Relaxed structures: P-4m2 InGaAs2(100) [zincblende (110)] on I-42d CuGaSe2(101)

4 cells of InGaAs2(100) on 3 of CuGaSe2(101), with [02-1] along [1-3-1]; the film is strained by +4.4% and +1.6% in the plane and −1.9% along its normal. The learned potential PET-MAD placed the film on the substrate, for up to three pairs of terminations. DFT then relaxed up to 6 Å on each side of the interface, with the rest of the substrate held and the rest of the film rigid, and the same atoms of each slab alone.

The interface (48 As, 30 Cu, 54 Ga, 24 In and 60 Se atoms), relaxed in r2SCAN+rVV10:
216
Lattice="8.3915 6.1885 0 -8.3915 6.1885 0 0 0 61.44" pbc="T T F"
Se -6.977 5.305 6.715
Se -1.382 5.305 6.715
Se 4.212 5.305 6.715
Se 1.314 2.914 7.726
Se -1.483 9.103 7.726
Se 4.111 9.103 7.726
Ga -5.987 7.027 7.903
Ga -0.393 7.027 7.903
Ga 5.201 7.027 7.903
Ga -2.809 4.657 8.5
Ga 2.785 4.657 8.5
Ga -0.012 10.845 8.5
Se -4.11 6.612 9.279
Se 1.484 6.612 9.279
Se 7.079 6.612 9.279
Cu 0.112 2.336 9.719
Cu -2.685 8.524 9.719
Cu 2.91 8.524 9.719
Se -1.396 4.105 10.416
Se 4.198 4.105 10.416
Se 1.401 10.294 10.416
Cu -5.627 5.978 11.032
Cu -0.032 5.978 11.032
Cu 5.562 5.978 11.032
Se 1.394 1.666 11.651
Se -1.404 7.855 11.651
Se 4.191 7.855 11.651
Ga -2.797 3.527 12.292
Ga 2.797 3.527 12.292
Ga 0 9.715 12.292
Se -4.217 5.39 12.915
Se 1.377 5.39 12.915
Se 6.971 5.39 12.915
Ga 0 1.065 13.539
Ga -2.797 7.253 13.539
Ga 2.797 7.253 13.539
Se -1.399 2.938 14.182
Se -4.196 9.126 14.182
Se 1.399 9.126 14.182
Cu -5.594 4.791 14.787
Cu 0 4.791 14.787
Cu 5.594 4.791 14.787
Se -6.971 6.654 15.41
Se -1.377 6.654 15.41
Se 4.217 6.654 15.41
Cu -2.797 2.329 16.034
Cu 2.797 2.329 16.034
Cu 0 8.518 16.034
Se -4.196 4.183 16.639
Se 1.399 4.183 16.639
Se -1.399 10.371 16.639
Ga -2.797 6.055 17.282
Ga 2.797 6.055 17.282
Ga 0 12.244 17.282
Se -1.42 1.73 17.906
Se -4.217 7.919 17.906
Se 1.377 7.919 17.906
Ga 0 3.593 18.529
Ga -2.797 9.782 18.529
Ga 2.797 9.782 18.529
Se -6.993 5.466 19.172
Se -1.399 5.466 19.172
Se 4.196 5.466 19.172
Cu -5.594 7.32 19.777
Cu 0 7.32 19.777
Cu 5.594 7.32 19.777
Se 1.42 2.994 20.401
Se -1.377 9.183 20.401
Se 4.217 9.183 20.401
Cu -2.797 4.858 21.024
Cu 2.797 4.858 21.024
Cu 0 11.046 21.024
Se -4.196 6.711 21.629
Se 1.399 6.711 21.629
Se 6.993 6.711 21.629
Ga 0 2.396 22.272
Ga -2.797 8.584 22.272
Ga 2.797 8.584 22.272
Se -1.42 4.259 22.896
Se 4.174 4.259 22.896
Se 1.377 10.447 22.896
Ga -5.594 6.122 23.52
Ga 0 6.122 23.52
Ga 5.594 6.122 23.52
Se 1.399 1.806 24.163
Se -1.399 7.995 24.163
Se 4.196 7.995 24.163
Cu -2.797 3.66 24.767
Cu 2.797 3.66 24.767
Cu 0 9.848 24.767
Se -4.174 5.523 25.391
Se 1.42 5.523 25.391
Se 7.014 5.523 25.391
Cu -0.029 1.221 26.007
Cu -2.724 7.333 26.071
Cu 2.853 7.351 26.055
Se -1.428 3.064 26.645
Se -4.143 9.206 26.563
Se 1.38 9.171 26.581
Ga -5.621 4.866 27.2
Ga -0.017 4.93 27.239
Ga 5.624 4.884 27.264
Se -7.011 6.755 27.833
Se 4.259 6.796 27.933
Se -1.45 6.723 28.026
Ga 2.816 2.432 28.419
Ga 0.063 8.576 28.537
Ga -2.781 2.501 28.603
Se 1.581 4.441 28.97
Se -1.339 10.494 29.131
Se -4.346 4.309 29.16
Cu 2.645 6.539 29.641
Cu -8.156 6.045 29.814
Cu -2.904 6.122 29.855
Se -1.12 1.967 30.308
Se -4.32 8.054 30.377
Cu 1.951 10.429 30.486
Cu 5.224 3.867 30.573
Se 1.255 8.162 30.59
Cu 0.105 3.889 30.72
As 4.983 5.525 32.134
As -7.403 5.709 32.103
As -3.193 5.494 32.199
As 0.723 5.304 32.425
Ga 7.057 6.882 32.424
Ga 2.799 6.635 32.506
Ga -5.246 6.919 32.48
Ga -1.219 6.647 32.925
In 0.953 10.122 34.133
In -3.271 3.78 34.223
In 5.044 3.93 34.258
As 2.964 8.381 34.263
As -1.217 2.139 34.412
As -5.349 8.417 34.421
As -1.187 8.553 34.392
In 0.886 3.72 34.459
As -7.468 5.51 36.299
As -3.285 5.491 36.297
Ga 2.99 6.955 36.347
As 0.897 5.548 36.378
As 5.081 5.54 36.353
Ga -5.366 6.909 36.383
Ga 7.193 6.887 36.4
Ga -1.203 6.953 36.366
As -1.194 2.202 38.378
In -3.291 3.842 38.378
In 0.904 3.842 38.378
In 5.1 3.842 38.378
As -5.39 8.391 38.378
As -1.194 8.391 38.378
As 3.002 8.391 38.378
In 0.904 10.03 38.378
As -7.487 5.54 40.403
As -3.291 5.54 40.403
As 0.904 5.54 40.403
As 5.1 5.54 40.403
Ga -5.389 6.942 40.403
Ga -1.193 6.942 40.403
Ga 3.003 6.942 40.403
Ga 7.198 6.942 40.403
As -1.194 2.202 42.428
In -3.291 3.842 42.428
In 0.904 3.842 42.428
In 5.1 3.842 42.428
As -5.39 8.391 42.428
As -1.194 8.391 42.428
As 3.002 8.391 42.428
In 0.904 10.03 42.428
As -7.487 5.54 44.453
As -3.291 5.54 44.453
As 0.904 5.54 44.453
As 5.1 5.54 44.453
Ga -5.389 6.942 44.453
Ga -1.193 6.942 44.453
Ga 3.003 6.942 44.453
Ga 7.198 6.942 44.453
As -1.194 2.202 46.478
In -3.291 3.842 46.478
In 0.904 3.842 46.478
In 5.1 3.842 46.478
As -5.39 8.391 46.478
As -1.194 8.391 46.478
As 3.002 8.391 46.478
In 0.904 10.03 46.478
As -7.487 5.54 48.503
As -3.291 5.54 48.503
As 0.904 5.54 48.503
As 5.1 5.54 48.503
Ga -5.389 6.942 48.503
Ga -1.193 6.942 48.503
Ga 3.003 6.942 48.503
Ga 7.198 6.942 48.503
As -1.193 2.178 50.533
In -3.289 3.835 50.511
In 0.907 3.835 50.511
In 5.102 3.835 50.511
As -5.388 8.367 50.533
As -1.193 8.367 50.533
As 3.003 8.367 50.533
In 0.907 10.023 50.511
As -7.486 5.547 52.578
As -3.29 5.547 52.578
As 0.906 5.547 52.578
As 5.102 5.547 52.578
Ga -5.386 6.947 52.606
Ga -1.19 6.947 52.606
Ga 3.005 6.947 52.606
Ga 7.201 6.947 52.606
In -3.297 3.42 54.093
In 0.899 3.42 54.093
In -3.297 9.608 54.093
In 0.899 9.608 54.093
As -1.199 2.023 54.732
As -5.395 8.212 54.732
As -1.199 8.212 54.732
As 2.997 8.212 54.732

The strained slab of P-4m2 InGaAs2(100) [zincblende (110)] alone (48 As, 24 Ga and 24 In atoms), relaxed in r2SCAN+rVV10:
96
Lattice="8.3915 6.1885 0 -8.3915 6.1885 0 0 0 35.84" pbc="T T F"
As -3.287 5.431 6.583
As 0.908 5.429 6.582
As 5.102 5.43 6.582
As 0.907 11.62 6.584
Ga -5.386 6.524 7.34
Ga -1.189 6.524 7.34
Ga 3.005 6.524 7.34
Ga 7.2 6.524 7.34
In -3.287 3.853 8.736
In 0.909 3.852 8.735
In 5.105 3.853 8.735
In 0.909 10.041 8.736
As -1.189 2.226 8.898
As 3.007 2.225 8.898
As -1.189 8.414 8.898
As 3.007 8.415 8.898
As -3.286 5.501 10.847
As 0.91 5.501 10.847
As 5.105 5.501 10.847
As 0.909 11.69 10.847
Ga -5.384 6.918 10.909
Ga -1.188 6.918 10.909
Ga 3.007 6.918 10.909
Ga 7.203 6.918 10.909
As -1.19 2.192 12.907
In -3.287 3.832 12.907
In 0.909 3.832 12.907
In 5.104 3.832 12.907
As -5.385 8.381 12.907
As -1.19 8.381 12.907
As 3.006 8.381 12.907
In 0.909 10.021 12.907
As -7.483 5.53 14.932
As -3.287 5.53 14.932
As 0.909 5.53 14.932
As 5.104 5.53 14.932
Ga -5.384 6.933 14.931
Ga -1.189 6.933 14.931
Ga 3.007 6.933 14.931
Ga 7.203 6.933 14.931
As -1.19 2.192 16.956
In -3.287 3.832 16.956
In 0.909 3.832 16.956
In 5.104 3.832 16.956
As -5.385 8.381 16.956
As -1.19 8.381 16.956
As 3.006 8.381 16.956
In 0.909 10.021 16.956
As -7.483 5.53 18.981
As -3.287 5.53 18.981
As 0.909 5.53 18.981
As 5.104 5.53 18.981
Ga -5.384 6.933 18.981
Ga -1.189 6.933 18.981
Ga 3.007 6.933 18.981
Ga 7.203 6.933 18.981
As -1.19 2.192 21.006
In -3.287 3.832 21.006
In 0.909 3.832 21.006
In 5.104 3.832 21.006
As -5.385 8.381 21.006
As -1.19 8.381 21.006
As 3.006 8.381 21.006
In 0.909 10.021 21.006
As -7.483 5.53 23.031
As -3.287 5.53 23.031
As 0.909 5.53 23.031
As 5.104 5.53 23.031
Ga -5.384 6.933 23.031
Ga -1.189 6.933 23.031
Ga 3.007 6.933 23.031
Ga 7.203 6.933 23.031
In -3.285 3.825 25.039
In 0.911 3.825 25.039
In 5.107 3.825 25.039
In 0.911 10.014 25.039
As -1.188 2.169 25.061
As -5.384 8.357 25.061
As -1.188 8.357 25.061
As 3.008 8.357 25.061
As -7.481 5.537 27.106
As -3.285 5.537 27.106
As 0.91 5.537 27.106
As 5.106 5.537 27.106
Ga -5.382 6.938 27.134
Ga -1.186 6.938 27.134
Ga 3.01 6.938 27.134
Ga 7.205 6.938 27.134
In -3.292 3.41 28.621
In 0.903 3.41 28.621
In -3.292 9.599 28.621
In 0.903 9.599 28.621
As -1.195 2.014 29.261
As -5.39 8.202 29.261
As -1.195 8.202 29.261
As 3.001 8.202 29.261

The interface (48 As, 30 Cu, 54 Ga, 24 In and 60 Se atoms), relaxed in r2SCAN+rVV10:
216
Lattice="8.3915 6.1885 0 -8.3915 6.1885 0 0 0 61.44" pbc="T T F"
Se -6.977 5.305 6.626
Se -1.382 5.305 6.626
Se 4.212 5.305 6.626
Se 1.314 2.914 7.638
Se -1.483 9.103 7.638
Se 4.111 9.103 7.638
Ga -5.987 7.027 7.815
Ga -0.393 7.027 7.815
Ga 5.201 7.027 7.815
Ga -2.809 4.657 8.411
Ga 2.785 4.657 8.411
Ga -0.012 10.845 8.411
Se -4.11 6.612 9.19
Se 1.484 6.612 9.19
Se 7.079 6.612 9.19
Cu 0.112 2.336 9.631
Cu -2.685 8.524 9.631
Cu 2.91 8.524 9.631
Se -1.396 4.105 10.328
Se 4.198 4.105 10.328
Se 1.401 10.294 10.328
Cu -5.627 5.978 10.944
Cu -0.032 5.978 10.944
Cu 5.562 5.978 10.944
Se 1.394 1.666 11.562
Se -1.404 7.855 11.562
Se 4.191 7.855 11.562
Ga -2.797 3.527 12.203
Ga 2.797 3.527 12.203
Ga 0 9.715 12.203
Se -4.217 5.39 12.827
Se 1.377 5.39 12.827
Se 6.971 5.39 12.827
Ga 0 1.065 13.45
Ga -2.797 7.253 13.45
Ga 2.797 7.253 13.45
Se -1.399 2.938 14.094
Se -4.196 9.126 14.094
Se 1.399 9.126 14.094
Cu -5.594 4.791 14.698
Cu 0 4.791 14.698
Cu 5.594 4.791 14.698
Se -6.971 6.654 15.322
Se -1.377 6.654 15.322
Se 4.217 6.654 15.322
Cu -2.797 2.329 15.946
Cu 2.797 2.329 15.946
Cu 0 8.518 15.946
Se -4.196 4.183 16.55
Se 1.399 4.183 16.55
Se -1.399 10.371 16.55
Ga -2.797 6.055 17.193
Ga 2.797 6.055 17.193
Ga 0 12.244 17.193
Se -1.42 1.73 17.817
Se -4.217 7.919 17.817
Se 1.377 7.919 17.817
Ga 0 3.593 18.441
Ga -2.797 9.782 18.441
Ga 2.797 9.782 18.441
Se -6.993 5.466 19.084
Se -1.399 5.466 19.084
Se 4.196 5.466 19.084
Cu -5.594 7.32 19.688
Cu 0 7.32 19.688
Cu 5.594 7.32 19.688
Se 1.42 2.994 20.312
Se -1.377 9.183 20.312
Se 4.217 9.183 20.312
Cu -2.797 4.858 20.936
Cu 2.797 4.858 20.936
Cu 0 11.046 20.936
Se -4.196 6.711 21.54
Se 1.399 6.711 21.54
Se 6.993 6.711 21.54
Ga 0 2.396 22.183
Ga -2.797 8.584 22.183
Ga 2.797 8.584 22.183
Se -1.42 4.259 22.807
Se 4.174 4.259 22.807
Se 1.377 10.447 22.807
Ga -5.594 6.122 23.431
Ga 0 6.122 23.431
Ga 5.594 6.122 23.431
Se 1.399 1.806 24.074
Se -1.399 7.995 24.074
Se 4.196 7.995 24.074
Cu -2.797 3.66 24.678
Cu 2.797 3.66 24.678
Cu 0 9.848 24.678
Se -4.174 5.523 25.302
Se 1.42 5.523 25.302
Se 7.014 5.523 25.302
Cu 0.071 1.14 25.974
Cu -2.737 7.345 25.974
Cu 2.805 7.384 25.95
Se -1.329 3.029 26.451
Se -4.208 9.171 26.488
Se 1.367 9.229 26.532
Ga -5.617 4.901 27.129
Ga 5.583 4.864 27.133
Ga 0.028 4.897 27.176
Se 4.202 6.742 27.8
Se -7.062 6.683 27.918
Se -1.339 6.8 27.861
Ga -2.735 2.429 28.313
Ga 2.795 2.392 28.387
Ga 0.04 8.687 28.51
Se -4.041 4.399 28.87
Se 1.5 4.353 29.017
Se -1.565 10.451 29.112
Cu -3.096 6.54 29.394
Cu 3.095 6.029 29.839
Cu -0.078 12.241 29.802
Se -1.384 1.893 30.201
Se 1.716 8.16 30.164
Cu 4.763 4.138 30.473
Se -4.472 8.087 30.469
Cu -0.201 3.85 30.569
Cu 3.006 10.015 30.727
As 3.906 5.552 32.17
As -0.278 11.591 32.203
As -0.383 5.32 32.316
As -4.63 5.133 32.469
In -2.57 6.729 32.453
In 1.634 6.931 32.51
In 6.051 7.017 32.481
In -6.556 6.866 32.56
As -2.418 8.768 34.148
Ga 3.894 4.024 34.192
Ga -0.261 10.176 34.233
As 1.781 2.664 34.252
As -2.417 2.586 34.4
Ga -0.372 4.005 34.375
As 1.768 8.726 34.389
Ga -4.533 3.902 34.514
As 3.894 5.396 36.308
In -6.624 7.093 36.301
In -2.418 7.117 36.285
As -0.306 11.582 36.318
As -0.34 5.438 36.386
As -4.515 5.462 36.413
In 1.781 7.014 36.384
In 5.995 7.024 36.367
As -2.414 2.566 38.369
As 1.782 2.566 38.369
Ga -4.511 3.968 38.369
Ga -0.315 3.968 38.369
Ga 3.881 3.968 38.369
As -2.413 8.754 38.369
As 1.782 8.754 38.369
Ga -0.315 10.156 38.369
As -4.512 5.416 40.393
As -0.316 5.416 40.393
As 3.88 5.416 40.393
In -6.609 7.056 40.394
In -2.414 7.056 40.394
In 1.782 7.056 40.394
In 5.978 7.056 40.394
As -0.316 11.605 40.393
As -2.414 2.566 42.419
As 1.782 2.566 42.419
Ga -4.511 3.968 42.418
Ga -0.315 3.968 42.418
Ga 3.881 3.968 42.418
As -2.413 8.754 42.419
As 1.782 8.754 42.419
Ga -0.315 10.156 42.418
As -4.512 5.416 44.443
As -0.316 5.416 44.443
As 3.88 5.416 44.443
In -6.609 7.056 44.443
In -2.414 7.056 44.443
In 1.782 7.056 44.443
In 5.978 7.056 44.443
As -0.316 11.605 44.443
As -2.414 2.566 46.468
As 1.782 2.566 46.468
Ga -4.511 3.968 46.468
Ga -0.315 3.968 46.468
Ga 3.881 3.968 46.468
As -2.413 8.754 46.468
As 1.782 8.754 46.468
Ga -0.315 10.156 46.468
As -4.512 5.416 48.493
As -0.316 5.416 48.493
As 3.88 5.416 48.493
In -6.609 7.056 48.493
In -2.414 7.056 48.493
In 1.782 7.056 48.493
In 5.978 7.056 48.493
As -0.316 11.605 48.493
As -2.41 2.533 50.548
As 1.785 2.533 50.548
Ga -4.508 3.954 50.495
Ga -0.312 3.954 50.495
Ga 3.884 3.954 50.495
As -2.41 8.721 50.548
As 1.785 8.721 50.548
Ga -0.312 10.142 50.495
As -4.512 5.445 52.507
As -0.317 5.445 52.507
As 3.879 5.445 52.507
As -0.316 11.633 52.507
In -6.607 7.078 52.668
In -2.412 7.078 52.668
In 1.784 7.078 52.668
In 5.98 7.078 52.668
Ga -4.515 3.579 54.085
Ga -0.319 3.579 54.085
Ga 3.877 3.579 54.085
Ga -0.319 9.767 54.085
As -2.417 2.466 54.825
As 1.778 2.466 54.825
As -2.417 8.655 54.825
As 1.778 8.655 54.825

The strained slab of P-4m2 InGaAs2(100) [zincblende (110)] alone (48 As, 24 Ga and 24 In atoms), relaxed in r2SCAN+rVV10:
96
Lattice="8.3915 6.1885 0 -8.3915 6.1885 0 0 0 35.84" pbc="T T F"
As -4.516 5.233 6.591
As -0.32 5.233 6.59
As 3.876 5.233 6.591
As -0.32 11.421 6.59
In -6.614 6.628 7.218
In -2.417 6.628 7.218
In 1.778 6.628 7.219
In 5.974 6.628 7.218
As -2.415 2.568 8.724
As 1.781 2.568 8.724
Ga -4.513 3.976 8.71
Ga -0.317 3.976 8.71
Ga 3.879 3.976 8.71
As -2.415 8.756 8.723
As 1.781 8.757 8.724
Ga -0.317 10.165 8.71
As -4.512 5.389 10.784
As -0.317 5.389 10.783
As 3.879 5.389 10.784
In -6.61 7.045 10.79
In -2.414 7.046 10.789
In 1.781 7.046 10.789
In 5.977 7.045 10.79
As -0.317 11.578 10.784
As -2.415 2.556 12.809
As 1.781 2.556 12.809
Ga -4.512 3.958 12.809
Ga -0.317 3.958 12.809
Ga 3.879 3.958 12.809
As -2.415 8.744 12.809
As 1.781 8.744 12.809
Ga -0.317 10.146 12.809
As -4.513 5.406 14.833
As -0.318 5.406 14.833
As 3.878 5.406 14.833
In -6.611 7.046 14.834
In -2.415 7.046 14.834
In 1.781 7.046 14.834
In 5.976 7.046 14.834
As -0.318 11.595 14.833
As -2.415 2.556 16.858
As 1.781 2.556 16.858
Ga -4.512 3.958 16.858
Ga -0.317 3.958 16.858
Ga 3.879 3.958 16.858
As -2.415 8.744 16.858
As 1.781 8.744 16.858
Ga -0.317 10.146 16.858
As -4.513 5.406 18.883
As -0.318 5.406 18.883
As 3.878 5.406 18.883
In -6.611 7.046 18.883
In -2.415 7.046 18.883
In 1.781 7.046 18.883
In 5.976 7.046 18.883
As -0.318 11.595 18.883
As -2.415 2.556 20.908
As 1.781 2.556 20.908
Ga -4.512 3.958 20.908
Ga -0.317 3.958 20.908
Ga 3.879 3.958 20.908
As -2.415 8.744 20.908
As 1.781 8.744 20.908
Ga -0.317 10.146 20.908
As -4.513 5.406 22.933
As -0.318 5.406 22.933
As 3.878 5.406 22.933
In -6.611 7.046 22.933
In -2.415 7.046 22.933
In 1.781 7.046 22.933
In 5.976 7.046 22.933
As -0.318 11.595 22.933
Ga -4.509 3.944 24.935
Ga -0.314 3.944 24.935
Ga 3.882 3.944 24.935
Ga -0.314 10.132 24.935
As -2.412 2.522 24.988
As 1.784 2.522 24.988
As -2.412 8.711 24.988
As 1.784 8.711 24.988
As -4.514 5.435 26.947
As -0.318 5.435 26.947
As 3.878 5.435 26.947
As -0.318 11.623 26.947
In -6.609 7.068 27.108
In -2.413 7.068 27.108
In 1.783 7.068 27.108
In 5.978 7.068 27.108
Ga -4.516 3.569 28.525
Ga -0.32 3.569 28.525
Ga 3.875 3.569 28.525
Ga -0.32 9.757 28.525
As -2.419 2.456 29.265
As 1.777 2.456 29.265
As -2.419 8.645 29.265
As 1.777 8.645 29.265

The interface (48 As, 30 Cu, 54 Ga, 24 In and 60 Se atoms), relaxed in r2SCAN+rVV10:
216
Lattice="8.3915 6.1885 0 -8.3915 6.1885 0 0 0 61.44" pbc="T T F"
Se -1.78 1.667 6.643
Se -4.577 7.855 6.643
Se 1.018 7.855 6.643
Cu -0.081 0.382 7.333
Cu -2.878 6.571 7.333
Cu 2.717 6.571 7.333
Cu -0.322 2.949 7.929
Cu -3.119 9.137 7.929
Cu 2.475 9.137 7.929
Se -6.889 5.226 8.226
Se -1.294 5.226 8.226
Se 4.3 5.226 8.226
Ga -5.51 7.199 8.735
Ga 0.085 7.199 8.735
Ga 5.679 7.199 8.735
Se 1.42 2.841 9.479
Se -1.377 9.029 9.479
Se 4.217 9.029 9.479
Ga -2.793 4.752 10.076
Ga 2.802 4.752 10.076
Ga 0.004 10.941 10.076
Se -4.199 6.607 10.714
Se 1.395 6.607 10.714
Se 6.989 6.607 10.714
Cu -0.005 2.265 11.318
Cu -2.803 8.454 11.318
Cu 2.792 8.454 11.318
Se -1.377 4.126 11.941
Se 4.217 4.126 11.941
Se 1.42 10.314 11.941
Cu -5.594 5.989 12.565
Cu 0 5.989 12.565
Cu 5.594 5.989 12.565
Se 1.399 1.654 13.17
Se -1.399 7.842 13.17
Se 4.196 7.842 13.17
Ga -2.797 3.527 13.813
Ga 2.797 3.527 13.813
Ga 0 9.715 13.813
Se -4.217 5.39 14.437
Se 1.377 5.39 14.437
Se 6.971 5.39 14.437
Ga 0 1.065 15.06
Ga -2.797 7.253 15.06
Ga 2.797 7.253 15.06
Se -1.399 2.938 15.704
Se -4.196 9.126 15.704
Se 1.399 9.126 15.704
Cu -5.594 4.791 16.308
Cu 0 4.791 16.308
Cu 5.594 4.791 16.308
Se -6.971 6.654 16.932
Se -1.377 6.654 16.932
Se 4.217 6.654 16.932
Cu -2.797 2.329 17.555
Cu 2.797 2.329 17.555
Cu 0 8.518 17.555
Se -4.196 4.183 18.16
Se 1.399 4.183 18.16
Se -1.399 10.371 18.16
Ga -2.797 6.055 18.803
Ga 2.797 6.055 18.803
Ga 0 12.244 18.803
Se -1.42 1.73 19.427
Se -4.217 7.919 19.427
Se 1.377 7.919 19.427
Ga 0 3.593 20.051
Ga -2.797 9.782 20.051
Ga 2.797 9.782 20.051
Se -6.993 5.466 20.694
Se -1.399 5.466 20.694
Se 4.196 5.466 20.694
Cu -5.594 7.32 21.298
Cu 0 7.32 21.298
Cu 5.594 7.32 21.298
Se 1.42 2.994 21.922
Se -1.377 9.183 21.922
Se 4.217 9.183 21.922
Cu -2.797 4.858 22.546
Cu 2.797 4.858 22.546
Cu 0 11.046 22.546
Se -4.196 6.711 23.15
Se 1.399 6.711 23.15
Se 6.993 6.711 23.15
Ga 0 2.396 23.793
Ga -2.797 8.584 23.793
Ga 2.797 8.584 23.793
Se -1.42 4.259 24.417
Se 4.174 4.259 24.417
Se 1.377 10.447 24.417
Ga -5.594 6.122 25.041
Ga 0 6.122 25.041
Ga 5.594 6.122 25.041
Se 1.424 1.819 25.689
Se -1.386 8.015 25.673
Se 4.171 7.978 25.713
Cu -2.81 3.635 26.265
Cu 2.825 3.667 26.314
Cu 0.139 9.763 26.387
Se 7.09 5.48 26.824
Se -4.199 5.489 26.885
Se 1.477 5.576 26.875
Cu -2.919 7.439 27.405
Cu 0.02 1.16 27.517
Cu 2.808 7.444 27.649
Se -1.338 3.055 28.054
Se 4.197 3.126 28.21
Se 1.335 9.181 28.396
Ga -0.045 5.024 28.641
Ga 5.67 5.035 28.697
Ga -5.564 4.877 28.788
Se -1.583 6.757 29.237
Se -6.939 6.81 29.371
Se 4.331 6.854 29.443
Ga -2.523 2.506 30.077
Ga 2.814 2.598 30.144
Ga -0.393 8.634 30.197
Se -4.098 4.332 30.638
Se 1.132 4.308 30.59
Se -1.419 10.76 30.631
In -7.542 6.389 32.049
As -1.291 1.789 32.18
In -3.062 6.273 32.204
As 2.997 7.934 32.237
As -5.226 7.814 32.364
In 5.05 6.349 32.51
As -0.829 7.672 32.453
In 1.268 6.096 32.631
As 0.991 10.796 34.103
As -3.233 4.549 34.249
Ga -1.198 3.128 34.289
As 5.214 4.441 34.286
Ga -1.015 9.305 34.291
Ga 3.053 9.277 34.251
Ga 3.141 3.055 34.382
As 1.002 4.335 34.468
As -1.126 1.643 36.299
In -7.417 6.187 36.251
In -3.171 6.193 36.305
In 1.004 6.222 36.345
In 5.174 6.197 36.303
As -1.088 7.861 36.323
As 3.087 7.875 36.32
As -5.283 7.785 36.365
Ga -1.105 3.104 38.337
Ga 3.091 3.104 38.337
As -3.203 4.506 38.338
As 0.993 4.506 38.338
As 5.189 4.506 38.338
Ga -1.105 9.293 38.337
Ga 3.091 9.293 38.337
As 0.993 10.695 38.338
As -1.106 1.656 40.362
In -7.399 6.205 40.362
In -3.203 6.205 40.362
In 0.993 6.205 40.362
In 5.189 6.205 40.362
As -5.301 7.844 40.362
As -1.106 7.844 40.362
As 3.09 7.844 40.362
Ga -1.105 3.104 42.387
Ga 3.091 3.104 42.387
As -3.203 4.506 42.387
As 0.993 4.506 42.387
As 5.189 4.506 42.387
Ga -1.105 9.293 42.387
Ga 3.091 9.293 42.387
As 0.993 10.695 42.387
As -1.106 1.656 44.412
In -7.399 6.205 44.412
In -3.203 6.205 44.412
In 0.993 6.205 44.412
In 5.189 6.205 44.412
As -5.301 7.844 44.412
As -1.106 7.844 44.412
As 3.09 7.844 44.412
Ga -1.105 3.104 46.437
Ga 3.091 3.104 46.437
As -3.203 4.506 46.437
As 0.993 4.506 46.437
As 5.189 4.506 46.437
Ga -1.105 9.293 46.437
Ga 3.091 9.293 46.437
As 0.993 10.695 46.437
As -1.106 1.656 48.462
In -7.399 6.205 48.462
In -3.203 6.205 48.462
In 0.993 6.205 48.462
In 5.189 6.205 48.462
As -5.301 7.844 48.462
As -1.106 7.844 48.462
As 3.09 7.844 48.462
Ga -1.102 3.119 50.464
Ga 3.094 3.119 50.464
As -3.2 4.54 50.517
As 0.996 4.54 50.517
As 5.192 4.54 50.517
Ga -1.102 9.307 50.464
Ga 3.094 9.307 50.464
As 0.996 10.728 50.517
As -1.106 1.628 52.476
As -5.302 7.816 52.476
As -1.106 7.816 52.476
As 3.09 7.816 52.476
In -7.397 6.183 52.637
In -3.201 6.183 52.637
In 0.995 6.183 52.637
In 5.19 6.183 52.637
Ga -1.108 3.494 54.054
Ga 3.087 3.494 54.054
Ga -1.108 9.682 54.054
Ga 3.087 9.682 54.054
As -3.207 4.606 54.794
As 0.989 4.606 54.794
As 5.184 4.606 54.794
As 0.989 10.794 54.794
